Relaxed structures from a DFT study of these cases:
- a Ga vacancy near the interface of amorphous SiO2 on amorphous InGaZnO4
- a Ga vacancy with added H near the interface of amorphous SiO2 on amorphous InGaZnO4

They can include metastable forms and reference structures, such as a clean host or a free molecule. Learned potentials proposed many of the starting structures, and made any amorphous part.

A periodic cell (Ga19In20O150Si35Zn20, charge +1), relaxed in HSE06:
244
Lattice="11 0 0 0 11 0 0 0 26.3236" pbc="T T T"
Si 9.336 10.101 0.09
O 4.747 10.316 0.117
O 7.641 9.983 0.159
O 6.726 1.92 0.386
O 9.758 0.563 0.473
O 1.583 7.484 0.546
Zn 8.857 2.176 0.626
O 4.668 3.787 0.588
Zn 0.469 5.798 0.601
Ga 6.305 0.182 0.718
O 2.191 2.496 0.75
O 2.108 10.43 0.835
In 5.442 5.824 0.939
O 9.564 6.048 1.017
O 6.696 7.48 1.137
O 10.029 9.047 1.147
In 8.668 7.61 1.897
Ga 0.96 8.748 1.908
Zn 3.08 3.861 1.983
In 1.934 1.009 2.213
O 9.138 3.209 2.234
O 1.117 4.735 2.216
O 6.103 10.827 2.487
Zn 4.634 9.43 2.636
O 4.405 5.413 2.716
O 2.725 8.472 2.849
Ga 10.767 3.609 2.91
O 0.023 7.503 3.122
O 6.088 2.845 3.23
O 0.775 10.269 3.16
O 3.537 10.95 3.338
O 0.552 2.033 3.421
O 3.216 2.541 3.463
Zn 7.95 2.516 3.544
Zn 3.726 7.015 3.722
O 8.244 8.559 3.691
Ga 5.665 4.522 3.811
Zn 7.454 10.307 3.842
O 7.12 5.647 3.936
Zn 0.899 5.925 3.872
In 5.074 1.222 4.021
O 5.182 8.266 4.159
Ga 2.29 9.847 4.17
O 8.629 0.819 4.269
O 10.428 4.576 4.53
In 10.702 0.568 4.677
Zn 6.873 7.432 4.779
In 10.036 8.149 4.832
O 2.505 6.138 4.967
Ga 2.59 2.156 5.163
O 6.216 10.909 5.27
In 8.492 5.015 5.43
O 1.792 0.513 5.454
O 4.916 4.587 5.492
O 7.453 3.222 5.614
O 2.764 9.002 5.711
O 10.675 9.797 5.792
O 4.246 1.771 5.934
O 8.677 7.006 5.929
Zn 5.062 9.353 5.891
O 1.933 3.542 6.249
O 0.303 6.976 6.197
In 7.977 1.235 6.337
O 10.206 1.88 6.283
Zn 10.948 3.674 6.272
Ga 3.261 4.916 6.262
Ga 2.035 7.494 6.491
Ga 5.791 3.599 6.839
O 6.223 7.911 6.759
O 8.253 10.41 7.321
In 2.159 10.458 7.289
O 9.531 4.784 7.396
O 3.269 6.4 7.415
O 6.247 1.919 7.571
Ga 10.166 6.594 7.615
O 4.341 10.134 7.598
Ga 4.701 0.946 7.663
Ga 7.574 8.739 7.691
Zn 10.099 9.839 7.66
O 4.065 3.915 7.828
O 6.719 4.958 7.798
Zn 5.389 6.584 7.999
Zn 10.556 1.662 8.223
O 1.723 8.534 8.176
O 2.948 1.228 8.375
O 8.617 2.094 8.398
Ga 2.563 3.041 8.421
O 9.262 8.059 8.357
O 0.462 10.963 8.462
Ga 8.157 4.003 8.647
O 0.744 3.18 8.781
O 0.494 6.063 8.912
Ga 7.159 1.416 9.435
In 2.465 6.88 9.398
O 6.902 8.998 9.391
O 4.519 7.559 9.52
O 5.526 0.582 9.635
Ga 10.99 4.544 9.822
In 4.89 9.591 9.758
O 6.824 3.211 9.939
Zn 0.972 9.426 9.885
O 9.243 4.178 10.176
O 3.132 3.003 10.301
Zn 5.005 3.661 10.416
O 3.79 5.469 10.613
In 8.48 8.605 10.597
O 10.181 9.85 10.562
O 2.875 10.089 10.619
In 2.647 1.075 10.711
O 8.438 1.165 11.054
O 1.568 7.9 11.082
O 6.816 5.374 11.397
O 6.62 6.74 11.433
Ga 4.776 6.817 11.427
Ga 10.18 0.418 11.461
O 0.742 4.886 11.465
Zn 2.615 4.34 11.624
O 9.238 7.055 11.608
O 0.781 1.295 11.652
In 8.081 3.198 11.696
O 4.664 8.608 11.986
O 5.512 2.774 12.182
In 0.161 6.912 12.295
O 7.473 9.394 12.419
O 7.335 4.93 12.663
In 2.687 8.983 12.699
O 3.369 1.227 12.766
Zn 7.759 0.321 12.889
O 5.803 0.243 13.184
Si 4.914 1.626 13.224
O 4.484 5.889 13.201
O 9.766 10.952 13.233
Zn 0.505 4.168 13.34
Zn 8.406 7.764 13.294
Ga 5.785 9.27 13.381
O 2.108 7.075 13.522
O 8.196 2.255 13.622
O 2.418 4.412 13.563
O 10.316 5.58 13.746
O 10.309 8.338 13.664
O 1.198 10.178 13.706
In 1.525 1.284 13.833
O 10.794 2.547 13.942
In 5.706 4.236 14.018
Si 3.054 5.862 14.017
Si 10.619 9.832 14.076
O 6.712 7.919 14.398
O 4.085 9.341 14.417
O 4.981 2.433 14.604
Si 9.361 2.548 14.738
Si 9.713 5.48 15.235
O 9.047 4.01 15.358
O 6.302 5.424 15.48
O 8.625 6.653 15.454
O 3.34 5.867 15.595
Si 6.991 6.837 15.601
O 10.218 10.058 15.62
O 2.005 1.894 15.677
O 9.482 1.527 15.966
Si 4.048 9.749 16.01
O 10.971 5.588 16.22
O 5.33 10.7 16.199
O 2.7 10.519 16.438
Si 9.365 0.035 16.584
O 7.789 10.737 16.621
Si 2.401 1.043 16.968
O 4.396 3.869 16.954
O 6.631 7.457 17.042
O 4.228 8.507 17.008
Si 3.554 5.229 17.069
Si 6.401 0.268 17.254
O 6.246 1.88 17.327
O 2.077 4.957 17.686
Si 0.543 5.477 17.709
O 3.697 1.544 17.808
Si 4.892 2.624 17.845
Si 5.242 7.581 17.86
O 4.423 6.202 18.024
O 1.213 1.072 18.057
O 9.937 10.834 18.066
O 0.501 6.972 18.324
O 10.586 4.5 18.561
O 6.216 10.701 18.759
Si 10.94 0.731 18.959
O 10.068 2.039 19.332
O 5.227 3.147 19.343
O 5.688 8.191 19.294
O 2.518 8.069 19.658
Si 10.334 3.537 19.829
Si 1.065 7.362 19.772
Si 5.736 9.698 19.919
O 0.405 10.982 20.299
O 4.208 9.967 20.387
O 3.09 4.084 20.491
O 0.069 8.388 20.519
O 1.224 6.014 20.634
Si 4.671 3.88 20.653
O 9.095 4.078 20.735
O 0.646 3.479 20.757
O 5.281 5.369 20.865
Si 3.251 8.787 20.919
Si 1.726 4.582 21.158
Si 0.558 9.731 21.292
O 6.618 9.849 21.257
O 4.031 7.637 21.762
O 2.087 9.496 21.785
O 4.974 3.006 21.975
Si 5.012 6.396 22.082
Si 8.808 3.958 22.318
O 6.467 6.962 22.456
O 7.528 3.026 22.582
O 10.702 9.967 22.615
O 1.887 4.728 22.75
Si 6.659 10.383 22.803
O 5.996 0.851 22.933
O 8.885 8.069 22.851
Si 6.077 2.448 23.006
O 10.143 3.421 23.048
O 8.54 5.42 23.026
O 8.232 10.613 23.133
Si 7.86 6.891 23.225
O 4.366 5.537 23.325
Si 9.384 9.528 23.39
Si 2.928 5.049 23.922
O 6.004 9.37 23.856
O 5.739 2.936 24.518
Si 10.573 3.457 24.61
O 2.976 3.683 24.809
O 2.405 6.333 24.774
O 7.607 6.939 24.837
O 0.734 2.366 24.868
O 9.723 9.49 24.963
O 2.98 0.911 25.145
O 2.852 9.081 25.106
O 10.909 4.949 25.191
O 9.146 3.207 25.374
Si 2.25 2.362 25.451
In 6.216 8.457 25.636
In 8.723 5.297 25.656
Si 2.782 7.574 25.74
Si 3.158 10.473 25.919
Si 5.954 3.241 26.086
O 4.336 7.297 26.227
O 6.889 4.574 26.315

A periodic cell (Ga19In20O150Si35Zn20, net moment 1 μB), relaxed in HSE06:
244
Lattice="11 0 0 0 11 0 0 0 26.3236" pbc="T T T"
O 6.864 4.562 0.001
O 4.745 10.32 0.049
Si 9.315 10.091 0.09
O 7.623 9.972 0.174
O 9.746 0.56 0.436
O 6.708 1.907 0.403
O 1.552 7.487 0.542
Zn 8.837 2.166 0.617
O 4.639 3.771 0.57
Zn 0.434 5.8 0.614
Ga 6.276 0.166 0.718
O 2.15 2.505 0.734
O 2.117 10.45 0.82
In 5.396 5.81 0.933
O 9.53 6.049 1.019
O 6.666 7.455 1.121
O 10.008 9.045 1.149
In 8.636 7.617 1.894
Ga 0.917 8.73 1.931
Zn 3.002 3.873 1.979
In 1.881 1.008 2.203
O 9.071 3.211 2.221
O 1.053 4.737 2.23
O 6.045 10.808 2.479
O 4.314 5.416 2.689
Zn 4.586 9.417 2.696
Ga 10.696 3.612 2.92
O 2.67 8.473 2.868
O 10.958 7.493 3.123
O 0.731 10.282 3.125
O 6.012 2.855 3.207
O 3.485 10.945 3.341
O 0.478 2.027 3.391
O 3.151 2.541 3.445
Zn 7.871 2.507 3.524
Zn 3.643 7.004 3.744
O 8.19 8.594 3.655
Ga 5.56 4.524 3.802
O 7.024 5.625 3.926
Zn 0.798 5.913 3.926
Zn 7.398 10.329 3.875
In 5.013 1.224 3.992
O 5.127 8.227 4.191
Ga 2.213 9.869 4.185
O 8.562 0.844 4.279
O 10.352 4.547 4.544
In 10.639 0.607 4.691
Zn 6.838 7.441 4.782
In 9.959 8.162 4.829
O 2.414 6.16 4.993
Ga 2.551 2.201 5.163
O 6.109 10.915 5.251
O 1.77 0.55 5.422
In 8.404 5.004 5.412
O 4.77 4.586 5.466
O 7.317 3.19 5.619
O 2.7 9.012 5.718
O 10.734 9.793 5.718
O 8.556 7.024 5.843
O 4.253 1.89 5.922
Zn 5.019 9.351 5.91
O 1.851 3.559 6.24
O 0.219 7.01 6.204
O 10.107 1.858 6.33
Ga 3.151 4.944 6.292
In 7.929 1.266 6.405
Zn 10.848 3.66 6.394
Ga 1.956 7.52 6.533
Ga 5.652 3.491 6.729
O 6.187 7.962 6.827
O 8.253 10.36 7.145
O 9.41 4.829 7.315
In 2.061 10.456 7.27
O 3.218 6.422 7.444
O 6.129 1.85 7.647
Zn 10.086 9.806 7.568
O 4.294 10.118 7.606
Ga 4.554 0.936 7.652
O 6.516 4.925 7.694
Ga 10.121 6.591 7.657
Ga 7.548 8.777 7.757
O 3.931 3.883 7.877
Zn 5.327 6.592 7.94
O 1.696 8.547 8.213
O 2.811 1.22 8.254
Zn 10.35 1.616 8.347
O 9.251 8.108 8.33
Ga 2.359 2.978 8.448
O 0.37 10.956 8.398
O 8.447 2.181 8.455
Ga 7.961 4.077 8.62
O 0.543 3.203 8.698
O 0.449 6.017 8.858
Ga 6.836 1.523 9.544
In 2.36 6.902 9.453
O 6.962 9.221 9.457
O 4.629 7.488 9.579
O 5.132 0.662 9.74
Zn 4.773 4.029 9.752
Ga 10.761 4.529 9.809
In 4.879 9.539 9.751
O 6.562 3.373 9.916
O 8.958 4.617 10.041
Zn 1 9.627 9.996
O 3.095 3.006 10.24
O 3.63 5.511 10.6
In 8.619 9.077 10.7
O 2.946 10.052 10.692
O 10.297 10.322 10.679
In 3.189 1.065 10.877
O 7.825 1.065 11.02
O 1.504 7.977 11.1
O 0.699 4.985 11.331
O 6.56 5.873 11.274
O 10.048 2.652 11.408
Ga 4.79 6.709 11.478
In 8.002 3.129 11.633
Zn 2.508 4.246 11.601
O 9.222 7.337 11.581
Ga 10.535 0.891 11.664
O 1.32 1.329 11.888
O 4.767 8.485 12.064
O 7.023 5.175 12.261
In 0.133 6.896 12.296
O 5.863 2.751 12.499
O 7.536 9.428 12.499
Zn 0.004 3.815 12.762
In 2.719 8.944 12.753
Zn 7.903 0.385 12.911
O 3.715 1.178 12.913
O 4.45 5.786 13.187
O 9.916 0.049 13.253
Zn 8.544 7.921 13.364
O 6.032 0.186 13.526
Si 5.197 1.581 13.485
O 2.341 4.286 13.498
O 2.116 6.994 13.503
Ga 5.858 9.265 13.459
O 10.256 5.461 13.617
O 8.324 2.296 13.702
O 10.451 8.411 13.686
O 1.358 10.238 13.805
In 1.821 1.442 13.949
Si 2.979 5.707 13.973
In 5.623 4.201 14.096
Si 10.769 9.922 14.09
O 10.962 2.541 14.182
O 6.788 7.887 14.411
O 4.133 9.32 14.456
O 5.041 2.398 14.848
Si 9.469 2.541 14.838
Si 9.811 5.441 15.168
O 6.457 5.37 15.42
O 8.742 6.649 15.417
O 9.15 4.009 15.472
O 3.385 5.677 15.543
Si 7.11 6.795 15.587
O 10.301 10.09 15.632
O 2.187 1.89 15.849
Si 4.102 9.706 16.05
O 9.501 1.537 16.096
O 0.093 5.64 16.121
O 5.375 10.659 16.274
Si 9.426 0.018 16.615
O 2.769 10.454 16.553
O 7.855 10.671 16.639
O 4.425 3.788 17.045
O 6.718 7.361 17.046
O 4.31 8.424 16.989
Si 2.508 0.977 17.105
Si 3.581 5.147 17.064
Si 6.483 0.217 17.288
O 6.33 1.827 17.406
Si 0.574 5.492 17.64
O 2.1 4.952 17.698
Si 5.316 7.501 17.843
Si 4.97 2.556 17.923
O 3.801 1.448 17.972
O 4.472 6.137 17.988
O 9.991 10.791 18.104
O 1.301 0.999 18.176
O 0.523 6.981 18.281
O 10.586 4.532 18.492
O 6.332 10.63 18.789
Si 10.961 0.72 18.994
O 10.097 2.058 19.277
O 5.74 8.12 19.287
O 5.315 3.117 19.409
O 2.546 8.086 19.608
Si 1.095 7.374 19.722
Si 10.342 3.563 19.761
Si 5.802 9.626 19.915
O 0.331 0.019 20.394
O 4.273 9.932 20.358
O 3.109 4.055 20.475
O 0.104 8.398 20.483
O 1.278 6.034 20.594
O 0.646 3.517 20.702
Si 4.689 3.858 20.676
O 9.102 4.079 20.689
O 5.284 5.352 20.888
Si 3.276 8.785 20.878
Si 1.746 4.593 21.117
Si 0.574 9.722 21.302
O 6.659 9.776 21.269
O 4.016 7.622 21.74
O 2.123 9.52 21.737
O 4.951 2.998 22.018
Si 5 6.392 22.087
Si 8.805 3.958 22.272
O 7.525 3.023 22.542
O 6.448 6.971 22.461
O 1.888 4.737 22.714
O 10.763 9.87 22.667
O 8.878 8.048 22.843
Si 6.703 10.363 22.791
O 6.035 0.832 22.898
Si 6.09 2.429 23.001
O 10.132 3.429 23.024
O 8.521 5.414 22.975
O 8.281 10.605 23.102
Si 7.847 6.877 23.215
O 4.352 5.55 23.338
Si 9.4 9.492 23.394
Si 2.902 5.061 23.91
O 6.052 9.368 23.861
O 5.763 2.902 24.52
Si 10.546 3.458 24.591
O 0.711 2.37 24.843
O 2.946 3.696 24.797
O 2.366 6.345 24.755
O 7.595 6.913 24.827
O 9.691 9.45 24.974
O 2.962 0.926 25.122
O 2.823 9.086 25.093
O 10.877 4.947 25.189
Si 2.224 2.37 25.438
O 9.12 3.196 25.353
In 6.197 8.445 25.637
In 8.695 5.282 25.667
Si 2.748 7.58 25.731
Si 3.147 10.484 25.897
Si 5.938 3.224 26.091
O 4.302 7.292 26.212

A periodic cell (Ga19In20O150Si35Zn20, net moment 1 μB), relaxed in HSE06:
244
Lattice="11 0 0 0 11 0 0 0 26.3236" pbc="T T T"
O 6.867 4.569 0.005
Si 9.322 10.097 0.084
O 4.748 10.326 0.056
O 7.628 9.979 0.163
O 9.749 0.565 0.431
O 6.707 1.913 0.394
O 1.56 7.492 0.548
Zn 8.837 2.169 0.618
O 4.639 3.781 0.569
Zn 0.444 5.803 0.614
Ga 6.283 0.172 0.718
O 2.149 2.506 0.728
O 2.122 10.451 0.823
In 5.408 5.817 0.947
O 9.541 6.052 1.02
O 6.679 7.462 1.124
O 10.015 9.05 1.143
In 8.652 7.619 1.9
Ga 0.928 8.737 1.936
Zn 3.018 3.873 1.974
In 1.898 1.012 2.204
O 9.081 3.206 2.22
O 1.069 4.743 2.228
O 6.059 10.81 2.48
O 4.33 5.416 2.699
Zn 4.597 9.42 2.695
Ga 10.704 3.622 2.913
O 2.678 8.475 2.875
O 10.965 7.501 3.125
O 0.745 10.288 3.131
O 6.029 2.855 3.207
O 3.501 10.941 3.346
O 0.495 2.039 3.394
O 3.176 2.523 3.421
Zn 7.889 2.523 3.544
Zn 3.661 7.006 3.748
O 8.201 8.595 3.659
Ga 5.579 4.52 3.814
O 7.038 5.632 3.925
Zn 0.821 5.921 3.921
Zn 7.411 10.331 3.873
In 5.029 1.226 3.997
O 5.14 8.235 4.19
Ga 2.229 9.873 4.193
O 8.575 0.844 4.279
O 10.334 4.583 4.514
In 10.652 0.605 4.681
Zn 6.842 7.443 4.781
In 9.968 8.159 4.838
O 2.429 6.183 5
Ga 2.549 2.201 5.139
O 6.13 10.916 5.262
O 1.777 0.545 5.429
In 8.392 5.02 5.437
O 4.794 4.59 5.471
O 7.332 3.19 5.624
O 2.722 9.025 5.731
O 10.72 9.801 5.725
O 4.24 1.857 5.919
O 8.552 7.045 5.863
Zn 5.035 9.343 5.918
O 1.826 3.593 6.109
O 0.239 7.026 6.214
O 10.127 1.876 6.309
Zn 10.872 3.677 6.306
Ga 3.154 4.927 6.291
In 7.94 1.267 6.397
Ga 1.984 7.522 6.533
Ga 5.64 3.527 6.794
O 6.178 7.94 6.842
O 8.248 10.365 7.182
O 9.467 4.833 7.307
In 2.088 10.468 7.283
O 3.236 6.426 7.447
Ga 4.577 0.946 7.627
Zn 10.09 9.831 7.578
O 4.323 10.127 7.619
O 6.145 1.866 7.669
O 6.594 4.939 7.672
Ga 10.172 6.594 7.676
Ga 7.568 8.743 7.734
O 3.915 3.892 7.807
Zn 5.337 6.536 7.97
O 1.723 8.555 8.227
O 2.864 1.214 8.331
Zn 10.426 1.659 8.296
O 9.279 8.103 8.343
O 8.498 2.186 8.436
O 0.393 10.971 8.397
Ga 2.479 2.999 8.538
Ga 8.026 4.084 8.581
O 0.654 3.202 8.718
O 0.504 6.018 8.868
O 6.973 9.161 9.445
Ga 6.905 1.508 9.535
In 2.424 6.886 9.454
O 4.626 7.468 9.603
In 4.91 9.532 9.733
O 5.206 0.651 9.801
Ga 10.842 4.511 9.802
O 6.696 3.363 9.944
O 9.033 4.626 10.01
Zn 1.008 9.574 9.968
O 3.141 2.974 10.34
Zn 4.938 3.747 10.503
O 3.715 5.453 10.672
In 8.627 9.017 10.674
O 2.973 9.995 10.683
O 10.302 10.256 10.659
In 3.161 0.999 10.87
O 7.949 1.107 11.006
O 1.521 7.945 11.098
O 0.721 5.008 11.346
O 6.6 5.864 11.337
O 10.195 2.669 11.374
In 8.195 3.193 11.545
Ga 4.806 6.714 11.504
Ga 10.517 0.855 11.598
Zn 2.503 4.28 11.638
O 9.201 7.292 11.589
O 1.306 1.207 11.871
O 4.78 8.479 12.077
O 5.572 2.831 12.34
O 7.058 5.126 12.3
In 0.129 6.904 12.293
O 7.532 9.434 12.478
In 2.722 8.943 12.744
Zn 0.09 3.843 12.814
Zn 7.889 0.4 12.853
O 3.637 1.119 12.944
O 9.893 0.062 13.224
O 4.452 5.803 13.232
O 6.006 0.241 13.399
Si 5.119 1.607 13.406
Zn 8.517 7.918 13.353
Ga 5.858 9.295 13.442
O 2.309 4.322 13.534
O 2.112 7.02 13.521
O 8.281 2.395 13.61
O 10.261 5.468 13.625
O 10.412 8.41 13.667
O 1.323 10.201 13.822
In 1.747 1.365 13.942
Si 2.972 5.736 14.002
In 5.653 4.23 14.09
Si 10.725 9.92 14.069
O 10.924 2.528 14.178
O 6.788 7.919 14.423
O 4.134 9.348 14.445
O 5.143 2.408 14.786
Si 9.413 2.569 14.79
Si 9.803 5.453 15.172
O 6.451 5.403 15.433
O 8.742 6.666 15.427
O 9.123 4.024 15.458
O 3.361 5.721 15.571
Si 7.111 6.825 15.6
O 10.245 10.098 15.605
O 2.208 1.893 15.804
O 9.377 1.532 16.016
Si 4.093 9.725 16.041
O 0.087 5.627 16.127
O 5.352 10.698 16.253
Si 9.374 0.028 16.588
O 2.756 10.464 16.553
O 7.815 10.646 16.668
O 4.425 3.806 17.02
O 4.314 8.446 16.982
Si 2.502 0.998 17.081
Si 3.576 5.166 17.076
O 6.718 7.385 17.061
Si 6.45 0.232 17.292
O 6.319 1.845 17.405
Si 0.571 5.49 17.646
O 2.099 4.952 17.714
Si 5.31 7.522 17.849
Si 4.96 2.579 17.915
O 3.787 1.474 17.956
O 4.47 6.154 17.997
O 1.28 1.05 18.132
O 9.981 10.832 18.063
O 0.517 6.982 18.277
O 10.583 4.531 18.497
O 6.272 10.657 18.794
Si 10.956 0.74 18.966
O 10.085 2.065 19.284
O 5.723 8.141 19.294
O 5.298 3.144 19.399
O 2.53 8.082 19.618
Si 1.075 7.376 19.724
Si 10.338 3.568 19.77
Si 5.771 9.645 19.926
O 0.353 0.014 20.344
O 4.242 9.938 20.377
O 3.104 4.087 20.479
O 0.079 8.403 20.472
O 1.244 6.038 20.602
O 0.646 3.516 20.707
Si 4.683 3.877 20.677
O 9.098 4.088 20.693
O 5.29 5.366 20.892
Si 3.254 8.782 20.892
Si 1.735 4.604 21.125
Si 0.554 9.731 21.282
O 6.637 9.799 21.273
O 4.003 7.623 21.75
O 2.093 9.508 21.747
O 4.947 3.007 22.01
Si 4.997 6.401 22.094
Si 8.798 3.965 22.275
O 7.519 3.029 22.539
O 6.441 6.985 22.471
O 10.725 9.913 22.631
O 1.882 4.75 22.72
O 8.872 8.061 22.84
Si 6.678 10.374 22.802
O 6.014 0.844 22.909
Si 6.081 2.442 23.001
O 10.126 3.436 23.024
O 8.515 5.424 22.973
O 8.254 10.615 23.119
Si 7.845 6.887 23.218
O 4.351 5.549 23.339
Si 9.386 9.51 23.388
Si 2.902 5.062 23.915
O 6.026 9.375 23.866
O 5.759 2.924 24.517
Si 10.545 3.462 24.591
O 0.71 2.372 24.837
O 2.947 3.691 24.791
O 2.374 6.344 24.766
O 7.601 6.923 24.83
O 9.703 9.464 24.963
O 2.96 0.924 25.119
O 2.83 9.086 25.097
O 10.88 4.95 25.188
Si 2.221 2.368 25.434
O 9.119 3.202 25.354
In 6.199 8.451 25.642
In 8.698 5.288 25.673
Si 2.757 7.582 25.739
Si 3.151 10.486 25.899
Si 5.938 3.234 26.091
O 4.311 7.296 26.221

A periodic cell (Ga19In20O150Si35Zn20, charge -1), relaxed in HSE06:
244
Lattice="11 0 0 0 11 0 0 0 26.3236" pbc="T T T"
Si 9.314 10.092 0.087
O 9.823 0.563 0.288
O 7.653 10.037 0.256
O 6.81 2.007 0.494
Zn 8.952 2.172 0.645
O 4.657 3.814 0.608
Zn 0.46 5.906 0.594
O 1.519 7.629 0.567
Ga 6.324 0.265 0.692
O 2.071 2.602 0.737
In 5.4 5.896 0.934
O 6.784 7.439 1.045
O 9.569 6.081 1.062
O 3.037 10.646 1.068
O 9.959 9.052 1.167
Zn 2.978 4.018 1.949
In 8.66 7.587 2.062
Ga 0.667 8.774 2.08
In 1.987 1.109 2.216
O 9.175 3.218 2.243
O 1.068 4.918 2.262
O 5.871 10.967 2.421
Zn 4.16 9.666 2.551
O 4.277 5.545 2.672
O 0.703 10.574 2.797
Ga 10.748 3.772 2.95
O 2.296 8.549 3.036
O 6.052 3.028 3.207
O 3.213 2.614 3.291
O 10.63 7.621 3.259
O 0.616 2.262 3.546
Zn 7.896 2.696 3.566
O 3.346 0.025 3.69
Zn 3.527 7.153 3.687
O 8.056 8.739 3.679
Ga 5.547 4.676 3.794
O 7.021 5.805 3.805
Zn 7.295 10.478 3.771
In 4.981 1.375 3.895
O 4.969 8.446 3.91
Zn 0.673 6.154 4.003
O 8.56 0.954 4.246
Ga 1.876 9.98 4.334
O 10.244 4.75 4.538
Zn 6.616 7.594 4.599
In 10.631 0.803 4.7
Ga 2.448 2.337 5.001
O 2.336 6.345 4.985
In 9.707 8.496 5.1
O 6.161 0.147 5.249
O 0.158 9.865 5.241
In 8.325 5.21 5.416
O 4.829 4.863 5.477
O 1.673 0.78 5.563
O 7.368 3.409 5.622
O 4.208 2.138 5.712
Zn 4.855 9.529 5.697
O 2.742 9.146 5.794
O 1.773 3.793 5.898
O 8.335 7.172 5.917
Zn 10.886 3.788 6.223
Ga 3.111 5.022 6.247
In 7.853 1.268 6.321
O 10.032 2.068 6.313
O 0.112 7.189 6.283
Ga 1.911 7.654 6.503
O 5.966 8.07 6.521
O 8.617 9.865 6.598
Ga 5.701 3.79 6.806
Ga 4.57 1.257 7.305
O 9.535 5.016 7.389
O 3.093 6.494 7.415
Ga 7.565 8.512 7.392
O 4.379 10.436 7.42
In 2.119 10.591 7.351
O 6.18 2.114 7.552
O 3.881 3.989 7.728
Zn 5.073 6.81 7.719
O 6.389 5.274 7.767
Ga 10.291 6.76 7.863
O 2.945 1.404 8.194
Zn 10.645 1.779 8.204
O 1.625 8.584 8.218
O 8.643 1.104 8.333
Zn 9.595 10.247 8.257
O 0.385 0.017 8.355
O 8.908 7.715 8.513
Ga 2.585 3.113 8.676
O 0.74 3.34 8.723
O 9.121 4.541 8.695
O 6.985 9.354 9.012
O 0.435 6.114 9.112
Ga 7.293 4.986 9.335
O 4.531 7.87 9.31
In 4.946 9.902 9.419
Ga 7.328 1.413 9.533
In 2.387 7.004 9.482
O 5.618 0.834 9.838
Zn 0.989 9.53 9.901
Ga 10.872 4.502 9.955
O 6.929 3.293 10.051
O 9.963 9.797 10.201
O 2.961 10.255 10.223
O 3.732 5.701 10.416
O 3.196 2.886 10.479
O 6.816 6.368 10.492
In 8.258 8.436 10.492
Zn 5.103 2.603 10.588
Ga 5.062 6.883 10.826
In 2.484 0.977 11.115
O 0.508 1.306 11.108
O 8.329 1.066 11.152
O 9.702 3.792 11.197
O 1.582 8.034 11.192
Ga 10.054 0.296 11.316
O 1.007 4.971 11.415
Zn 2.902 4.49 11.638
O 9.302 7.1 11.655
In 7.976 3.02 12.036
O 7.197 9.262 12.086
O 4.589 8.064 12.175
O 5.799 2.294 12.361
In 0.204 6.825 12.369
Zn 0.006 3.872 12.757
Zn 7.989 6.372 12.785
Zn 7.74 0.004 12.903
O 3.433 1.209 12.971
O 7.258 4.661 12.99
O 9.771 10.516 12.984
In 2.648 8.424 13.079
O 4.144 4.858 13.202
Ga 5.809 8.917 13.301
Si 5.018 1.317 13.438
O 5.784 10.876 13.457
O 2.105 6.456 13.55
O 0.527 8.52 13.633
O 10.182 5.481 13.721
O 1.914 3.839 13.845
O 8.187 1.845 13.87
O 10.748 2.366 13.935
O 1.273 10.878 13.858
Si 10.943 9.984 14.004
Si 2.835 5.147 14.139
In 5.774 3.992 14.241
O 6.788 7.51 14.177
In 1.789 1.798 14.391
O 4.034 9.059 14.551
O 5.028 2.173 14.793
Si 9.402 2.332 14.833
Si 9.726 5.288 15.257
O 9.071 3.814 15.412
O 10.225 9.922 15.471
O 3.321 5.411 15.646
O 8.631 6.412 15.644
Si 7.015 6.669 15.581
O 6.203 5.313 15.672
O 9.703 1.402 16.115
Si 4.053 9.624 16.086
O 0.038 5.399 16.198
O 5.385 10.513 16.246
O 1.994 2.012 16.365
O 2.769 10.518 16.477
Si 9.479 10.865 16.544
O 7.886 10.643 16.554
O 6.565 7.525 16.885
Si 6.502 0.104 17.232
O 4.41 3.623 17.214
Si 3.588 4.997 17.176
O 4.139 8.437 17.168
Si 2.504 0.879 17.35
O 6.327 1.71 17.422
Si 0.562 5.345 17.708
O 2.104 4.86 17.831
Si 5.255 7.475 17.832
O 4.491 6.064 17.991
O 10.055 10.604 18.027
Si 5.001 2.401 18.062
O 3.864 1.263 18.153
O 0.478 6.857 18.306
O 1.425 0.598 18.515
O 10.588 4.389 18.573
O 6.405 10.49 18.722
Si 10.928 0.485 19.062
O 10.164 1.893 19.252
O 5.776 8.011 19.286
O 5.378 2.958 19.541
O 2.528 8.015 19.571
Si 1.116 7.238 19.727
Si 10.353 3.384 19.806
Si 5.846 9.534 19.872
O 4.31 9.858 20.282
O 1.384 5.876 20.529
O 0.021 10.795 20.511
O 3.095 3.798 20.57
O 0.141 8.191 20.59
O 9.066 3.849 20.686
O 0.624 3.397 20.798
Si 4.685 3.717 20.77
Si 3.283 8.744 20.808
O 5.182 5.253 20.902
Si 1.76 4.459 21.165
O 6.707 9.77 21.206
Si 0.556 9.555 21.372
O 2.151 9.529 21.648
O 4 7.588 21.698
O 4.973 2.921 22.139
Si 4.979 6.358 22.06
Si 8.795 3.896 22.277
O 6.448 6.915 22.346
O 7.545 2.959 22.648
O 1.903 4.769 22.745
Si 6.829 10.314 22.734
O 8.506 5.395 22.828
O 8.879 7.996 22.778
O 10.897 9.637 22.824
O 6.114 0.75 22.965
O 8.422 10.58 22.973
Si 6.123 2.349 23.104
O 10.137 3.454 23.05
Si 7.83 6.835 23.136
O 4.356 5.592 23.369
Si 9.428 9.396 23.396
O 6.293 9.214 23.754
Si 2.893 5.166 23.949
O 5.768 2.821 24.613
Si 10.567 3.538 24.606
O 7.594 6.854 24.746
O 0.739 2.448 24.811
O 2.396 6.492 24.766
O 2.941 3.826 24.871
O 9.566 9.341 24.995
O 2.982 1.036 25.134
O 10.905 5.037 25.171
O 2.833 9.25 25.177
O 9.168 3.275 25.412
Si 2.226 2.469 25.453
In 6.329 8.505 25.629
In 8.702 5.35 25.725
Si 2.744 7.723 25.79
Si 3.448 10.625 25.837
O 5.087 10.469 25.892
Si 5.973 3.268 26.157
O 6.856 4.632 26.316
O 4.291 7.435 26.297
